Relaxed crystal structures

CaScS2 (R-3m), relaxed in r2SCAN:
{"group": "R-3m", "cell": {"a": 3.807, "c": 19.07}, "sites": [["Ca", "3a", 0, 0, 0], ["Sc", "3b", 0, 0, 0.5], ["S", "6c", 0, 0, 0.2437]]}

SrSc2AsS2 (P-3m1), relaxed in r2SCAN:
{"group": "P-3m1", "cell": {"a": 3.905, "c": 9.748}, "sites": [["Sr", "1a", 0, 0, 0], ["S", "2d", "1/3", "2/3", 0.1917], ["Sc", "2d", "1/3", "2/3", 0.6534], ["As", "1b", 0, 0, 0.5]]}

CaScSe2 (R-3m), relaxed in PBEsol:
{"group": "R-3m", "cell": {"a": 3.93, "c": 19.717}, "sites": [["Ca", "3a", 0, 0, 0], ["Sc", "3b", 0, 0, 0.5], ["Se", "6c", 0, 0, 0.244]]}

SrY3Sc4S8 (P2/m), relaxed in r2SCAN:
{"group": "P2/m", "cell": {"a": 7.702, "b": 3.823, "c": 10.844, "beta": 89.93}, "sites": [["Sr", "1a", 0, 0, 0], ["Y", "2n", 0.7434, 0.5, 0.2531], ["Y", "1g", 0.5, 0, 0.5], ["Sc", "1d", 0.5, 0, 0], ["Sc", "2n", 0.2581, 0.5, 0.2531], ["Sc", "1c", 0, 0, 0.5], ["S", "2n", 0.2723, 0.5, 0.0048], ["S", "2m", 0.0098, 0, 0.2614], ["S", "2m", 0.4892, 0, 0.2451], ["S", "2n", 0.2393, 0.5, 0.4946]]}

SrY2Sc7As2S8 (C2/m), relaxed in r2SCAN:
{"group": "C2/m", "cell": {"a": 27.264, "b": 3.814, "c": 7.674, "beta": 97.94}, "sites": [["Sr", "2a", 0, 0, 0], ["Y", "4i", 0.6012, 0, 0.7931], ["Sc", "2c", 0, 0, 0.5], ["Sc", "4i", 0.6018, 0, 0.308], ["Sc", "4i", 0.2018, 0, 0.1012], ["Sc", "4i", 0.1999, 0, 0.5994], ["As", "4i", 0.7007, 0, 0.3498], ["S", "4i", 0.5021, 0, 0.2734], ["S", "4i", 0.1052, 0, 0.0603], ["S", "4i", 0.0999, 0, 0.5392], ["S", "4i", 0.7017, 0, 0.8516]]}

SrSc7As4S4 (Pmmm), relaxed in r2SCAN:
{"group": "Pmmm", "cell": {"a": 7.717, "b": 3.84, "c": 10.911}, "sites": [["Sr", "1a", 0, 0, 0], ["Sc", "1b", 0.5, 0, 0], ["Sc", "4x", 0.2539, 0.5, 0.2559], ["Sc", "1c", 0, 0, 0.5], ["Sc", "1d", 0.5, 0, 0.5], ["As", "2s", 0.5, 0, 0.2484], ["As", "2l", 0.2488, 0.5, 0.5], ["S", "2k", 0.2715, 0.5, 0], ["S", "2q", 0, 0, 0.2595]]}

SrSc7Se4S4 (Pmmm), relaxed in r2SCAN:
{"group": "Pmmm", "cell": {"a": 7.699, "b": 3.824, "c": 10.873}, "sites": [["Sr", "1a", 0, 0, 0], ["Sc", "1b", 0.5, 0, 0], ["Sc", "4x", 0.2335, 0.5, 0.2477], ["Sc", "1c", 0, 0, 0.5], ["Sc", "1d", 0.5, 0, 0.5], ["Se", "2s", 0.5, 0, 0.2503], ["Se", "2l", 0.2504, 0.5, 0.5], ["S", "2k", 0.2724, 0.5, 0], ["S", "2q", 0, 0, 0.2605]]}

BaSc7Sb4S4 (Pmmm), relaxed in PBEsol:
{"group": "Pmmm", "cell": {"a": 8.012, "b": 3.934, "c": 11.253}, "sites": [["Ba", "1a", 0, 0, 0], ["Sc", "1b", 0.5, 0, 0], ["Sc", "4x", 0.2315, 0.5, 0.2406], ["Sc", "1c", 0, 0, 0.5], ["Sc", "1d", 0.5, 0, 0.5], ["Sb", "2s", 0.5, 0, 0.2494], ["Sb", "2l", 0.2499, 0.5, 0.5], ["S", "2k", 0.2823, 0.5, 0], ["S", "2q", 0, 0, 0.2641]]}

BaSc7As4S4 (Pmmm), relaxed in r2SCAN:
{"group": "Pmmm", "cell": {"a": 7.822, "b": 3.86, "c": 11.04}, "sites": [["Ba", "1a", 0, 0, 0], ["Sc", "1b", 0.5, 0, 0], ["Sc", "4x", 0.2559, 0.5, 0.2593], ["Sc", "1c", 0, 0, 0.5], ["Sc", "1d", 0.5, 0, 0.5], ["As", "2s", 0.5, 0, 0.2496], ["As", "2l", 0.2496, 0.5, 0.5], ["S", "2k", 0.2837, 0.5, 0], ["S", "2q", 0, 0, 0.2663]]}

BaSc19As13S7 (Pmmm), relaxed in r2SCAN:
{"group": "Pmmm", "cell": {"a": 7.72, "b": 3.843, "c": 27.261}, "sites": [["Ba", "1a", 0, 0, 0], ["Sc", "1b", 0.5, 0, 0], ["Sc", "4x", 0.2542, 0.5, 0.1044], ["Sc", "2q", 0, 0, 0.2039], ["Sc", "2s", 0.5, 0, 0.2026], ["Sc", "4x", 0.2494, 0.5, 0.3015], ["Sc", "2q", 0, 0, 0.4012], ["Sc", "2s", 0.5, 0, 0.4005], ["Sc", "2l", 0.2514, 0.5, 0.5], ["As", "2s", 0.5, 0, 0.1013], ["As", "4x", 0.2511, 0.5, 0.2025], ["As", "2q", 0, 0, 0.3025], ["As", "4x", 0.2501, 0.5, 0.4009], ["As", "1d", 0.5, 0, 0.5], ["S", "2k", 0.2834, 0.5, 0], ["S", "2q", 0, 0, 0.1083], ["S", "2s", 0.5, 0, 0.3016], ["S", "1c", 0, 0, 0.5]]}

BaSc35As25S10 (Pmmm), relaxed in r2SCAN:
{"group": "Pmmm", "cell": {"a": 7.696, "b": 3.835, "c": 48.856}, "sites": [["Ba", "1a", 0, 0, 0], ["Sc", "1b", 0.5, 0, 0], ["Sc", "4x", 0.2537, 0.5, 0.0586], ["Sc", "2q", 0, 0, 0.114], ["Sc", "2s", 0.5, 0, 0.1132], ["Sc", "4x", 0.2497, 0.5, 0.1684], ["Sc", "2q", 0, 0, 0.2241], ["Sc", "2s", 0.5, 0, 0.2238], ["Sc", "4x", 0.2511, 0.5, 0.2794], ["Sc", "2q", 0, 0, 0.3345], ["Sc", "2s", 0.5, 0, 0.3348], ["Sc", "4x", 0.2507, 0.5, 0.3898], ["Sc", "2q", 0, 0, 0.4439], ["Sc", "2s", 0.5, 0, 0.4443], ["Sc", "2l", 0.2568, 0.5, 0.5], ["As", "2s", 0.5, 0, 0.0565], ["As", "4x", 0.2511, 0.5, 0.1132], ["As", "2q", 0, 0, 0.169], ["As", "4x", 0.2501, 0.5, 0.2239], ["As", "2s", 0.5, 0, 0.2792], ["As", "4x", 0.25, 0.5, 0.3345], ["As", "2q", 0, 0, 0.3897], ["As", "4x", 0.2482, 0.5, 0.4454], ["As", "1d", 0.5, 0, 0.5], ["S", "2k", 0.2836, 0.5, 0], ["S", "2q", 0, 0, 0.0605], ["S", "2s", 0.5, 0, 0.1685], ["S", "2q", 0, 0, 0.2792], ["S", "2s", 0.5, 0, 0.3898]]}

BaSc35As25S10 (Pmm2), relaxed in r2SCAN:
{"group": "Pmm2", "cell": {"a": 3.825, "b": 48.998, "c": 7.654}, "sites": [["Ba", "1a", 0, 0, 0.942], ["Sc", "1a", 0, 0, 0.4731], ["Sc", "2h", 0.5, 0.0573, 0.2505], ["Sc", "2h", 0.5, 0.0614, 0.7502], ["Sc", "2g", 0, 0.1139, 0.0033], ["Sc", "2g", 0, 0.1128, 0.4981], ["Sc", "2h", 0.5, 0.168, 0.2504], ["Sc", "2h", 0.5, 0.1689, 0.7501], ["Sc", "2g", 0, 0.2239, 0.0004], ["Sc", "2g", 0, 0.2236, 0.4996], ["Sc", "2h", 0.5, 0.279, 0.2506], ["Sc", "2h", 0.5, 0.2792, 0.7494], ["Sc", "2g", 0, 0.3343, 0.0001], ["Sc", "2g", 0, 0.3344, 0.4999], ["Sc", "2h", 0.5, 0.3895, 0.2496], ["Sc", "2h", 0.5, 0.3895, 0.7503], ["Sc", "2g", 0, 0.4447, 0], ["Sc", "2g", 0, 0.4447, 0.4999], ["Sc", "1d", 0.5, 0.5, 0.2504], ["Sc", "1d", 0.5, 0.5, 0.7495], ["As", "2g", 0, 0.0552, 0.5045], ["As", "2h", 0.5, 0.1126, 0.2522], ["As", "2h", 0.5, 0.1142, 0.7492], ["As", "2g", 0, 0.1689, 0.0003], ["As", "2h", 0.5, 0.2237, 0.2501], ["As", "2h", 0.5, 0.224, 0.7499], ["As", "2g", 0, 0.279, 0.4999], ["As", "2h", 0.5, 0.3342, 0.25], ["As", "2h", 0.5, 0.3343, 0.75], ["As", "2g", 0, 0.3895, 0], ["As", "2h", 0.5, 0.4448, 0.25], ["As", "2h", 0.5, 0.4448, 0.7499], ["As", "1b", 0, 0.5, 0.5], ["S", "1c", 0.5, 0, 0.255], ["S", "2g", 0, 0.0604, -0.0005], ["S", "2g", 0, 0.1684, 0.5], ["S", "2g", 0, 0.2791, 0.0001], ["S", "2g", 0, 0.3895, 0.4999], ["S", "1b", 0, 0.5, 0]]}

BaSc35As25S10 (Pmm2), relaxed in r2SCAN:
{"group": "Pmm2", "cell": {"a": 7.702, "b": 3.84, "c": 48.614}, "sites": [["Ba", "1a", 0, 0, 0.0061], ["Sc", "1c", 0.5, 0, -0.0001], ["S", "2f", 0.2827, 0.5, 0.0001], ["Sc", "2f", 0.2641, 0.5, 0.0565], ["As", "1c", 0.5, 0, 0.0557], ["Sc", "1a", 0, 0, 0.1113], ["Sc", "1c", 0.5, 0, 0.1122], ["As", "2f", 0.2492, 0.5, 0.111], ["Sc", "2f", 0.2502, 0.5, 0.1666], ["As", "1a", 0, 0, 0.1663], ["S", "1c", 0.5, 0, 0.1668], ["Sc", "1a", 0, 0, 0.2219], ["Sc", "1c", 0.5, 0, 0.2219], ["As", "2f", 0.2499, 0.5, 0.2221], ["Sc", "2f", 0.251, 0.5, 0.2776], ["S", "1a", 0, 0, 0.2777], ["As", "1c", 0.5, 0, 0.2777], ["Sc", "1a", 0, 0, 0.3332], ["Sc", "1c", 0.5, 0, 0.3333], ["As", "2f", 0.25, 0.5, 0.3332], ["Sc", "2f", 0.2491, 0.5, 0.3888], ["As", "1a", 0, 0, 0.3888], ["S", "1c", 0.5, 0, 0.3888], ["Sc", "1a", 0, 0, 0.4444], ["Sc", "1c", 0.5, 0, 0.4443], ["As", "2f", 0.25, 0.5, 0.4444], ["Sc", "2f", 0.251, 0.5, 0.4999], ["S", "1a", 0, 0, 0.5], ["As", "1c", 0.5, 0, 0.5], ["Sc", "1a", 0, 0, 0.5555], ["Sc", "1c", 0.5, 0, 0.5556], ["As", "2f", 0.25, 0.5, 0.5555], ["Sc", "2f", 0.2491, 0.5, 0.6112], ["As", "1a", 0, 0, 0.6111], ["S", "1c", 0.5, 0, 0.6111], ["Sc", "1a", 0, 0, 0.6668], ["Sc", "1c", 0.5, 0, 0.6666], ["As", "2f", 0.25, 0.5, 0.6667], ["Sc", "2f", 0.2509, 0.5, 0.7222], ["S", "1a", 0, 0, 0.7222], ["As", "1c", 0.5, 0, 0.7223], ["Sc", "1a", 0, 0, 0.7777], ["Sc", "1c", 0.5, 0, 0.7779], ["As", "2f", 0.25, 0.5, 0.7779], ["Sc", "2f", 0.2492, 0.5, 0.8335], ["As", "1a", 0, 0, 0.8333], ["S", "1c", 0.5, 0, 0.8334], ["Sc", "1a", 0, 0, 0.8889], ["Sc", "1c", 0.5, 0, 0.8887], ["As", "2f", 0.2504, 0.5, 0.8891], ["Sc", "2f", 0.2523, 0.5, 0.9444], ["S", "1a", 0, 0, 0.9435], ["As", "1c", 0.5, 0, 0.9444]]}

SrSc7As4S4 (R-3m), relaxed in r2SCAN:
{"group": "R-3m", "cell": {"a": 3.838, "c": 75.827}, "sites": [["Sr", "3a", 0, 0, 0], ["Sc", "6c", 0, 0, 0.3783], ["Sc", "6c", 0, 0, 0.7518], ["Sc", "6c", 0, 0, 0.1257], ["Sc", "3b", 0, 0, 0.5], ["As", "6c", 0, 0, 0.0651], ["As", "6c", 0, 0, 0.8124], ["S", "6c", 0, 0, 0.6917], ["S", "6c", 0, 0, 0.4387]]}

SrSc7As4S4 (Cmmm), relaxed in r2SCAN:
{"group": "Cmmm", "cell": {"a": 7.722, "b": 21.818, "c": 3.838}, "sites": [["Sr", "2a", 0, 0, 0], ["Sc", "2b", 0.5, 0, 0], ["Sc", "8q", 0.2535, 0.1278, 0.5], ["Sc", "4i", 0, 0.2509, 0], ["As", "4i", 0, 0.3761, 0], ["As", "4f", 0.25, 0.25, 0.5], ["S", "4h", 0.2712, 0, 0.5], ["S", "4i", 0, 0.1301, 0]]}
